Relaxed structures: GaAs0.5625Sb0.4375/In0.125Al0.625Ga0.25As on GaAs(001)

Each layer is strained to the substrate's lattice, and an alloy is one quasirandom cell.

A superlattice of the two layers (Al15As39Ga30In3Sb9), relaxed in r2SCAN:
96
Lattice="7.9917 0 0 0 7.9917 0 0 0 35.4" pbc="T T T"
Ga 0.072 0.017 0.718
Ga 7.99 3.973 0.821
Ga 3.912 7.983 0.765
Ga 3.999 3.998 0.895
As 1.974 0.014 2.235
Sb 6.008 0.001 2.286
As 1.974 3.982 2.267
As 6.02 3.969 2.311
Ga 1.937 5.998 3.639
Ga 1.988 1.996 3.708
Ga 6.094 5.896 3.792
Ga 5.996 2.066 3.853
As 0.048 2.009 5.209
As 3.939 2.014 5.212
As 0.073 5.979 5.21
Sb 3.961 5.982 5.259
Ga 0.077 0.001 6.627
Ga 0.096 3.992 6.648
Ga 3.903 0.119 6.746
Ga 3.887 3.881 6.768
As 1.952 0.037 8.206
Sb 6.026 0.045 8.233
As 1.952 3.956 8.216
Sb 6.024 3.956 8.239
Ga 1.987 5.984 9.583
Ga 1.909 2.007 9.701
Ga 5.986 6.001 9.799
Ga 6.122 1.995 9.921
As 0.085 2.021 11.337
Sb 3.952 2.001 11.325
Sb 0.058 5.984 11.325
Sb 3.922 5.981 11.322
Ga 0.113 0.109 12.824
Ga 0.034 3.9 12.9
Ga 3.869 7.989 12.939
Ga 3.981 3.988 12.977
As 6.016 3.944 14.347
As 1.953 0.041 14.423
Sb 6.022 0.027 14.37
As 1.99 3.96 14.384
Ga 6.098 5.878 15.817
Ga 1.917 5.977 15.764
Ga 2.015 2.023 15.894
Ga 5.97 2.088 15.948
As 0.012 2.112 17.298
As 0.028 5.874 17.283
Sb 3.991 5.984 17.328
As 3.98 2.023 17.4
Al 0.024 3.994 18.833
In 7.99 7.987 18.792
Ga 3.996 0.075 18.881
Ga 3.972 3.937 18.913
As 1.975 3.987 20.334
As 6.015 3.996 20.282
As 2.066 0.013 20.374
As 5.924 0.006 20.363
Al 5.997 2.017 21.731
Al 5.978 5.981 21.746
Al 1.994 2.006 21.782
Al 2.01 5.99 21.764
As 4.02 2.017 23.165
As 7.965 1.999 23.178
As 4 5.985 23.198
As 7.984 5.996 23.18
Ga 4.017 0.019 24.603
Al 7.969 0.009 24.61
Al 4.013 3.986 24.607
Al 7.968 3.99 24.611
As 1.997 0.096 25.989
As 2.006 3.899 25.971
As 5.992 0.004 26.081
As 5.977 3.996 26.065
Al 2.018 2.01 27.504
Al 5.977 2.009 27.511
In 2.014 5.985 27.506
Ga 5.971 5.988 27.51
As 0.002 2.087 28.889
As 3.999 1.991 28.98
As 7.892 5.908 28.987
As 4.086 6.003 29.064
Ga 4.024 3.98 30.44
Al 7.965 3.971 30.438
Ga 4.016 0.017 30.47
In 7.979 0.027 30.473
As 1.999 3.996 31.836
As 5.995 3.974 31.911
As 5.898 0.013 32.019
As 2.1 7.99 31.984
Al 2.033 2.045 33.325
Al 2.018 5.944 33.332
Al 5.962 2.02 33.388
Al 5.973 5.965 33.365
As 0.022 2.024 34.725
As 3.976 2.041 34.816
As 3.981 5.944 34.798
As 0.013 5.964 34.753
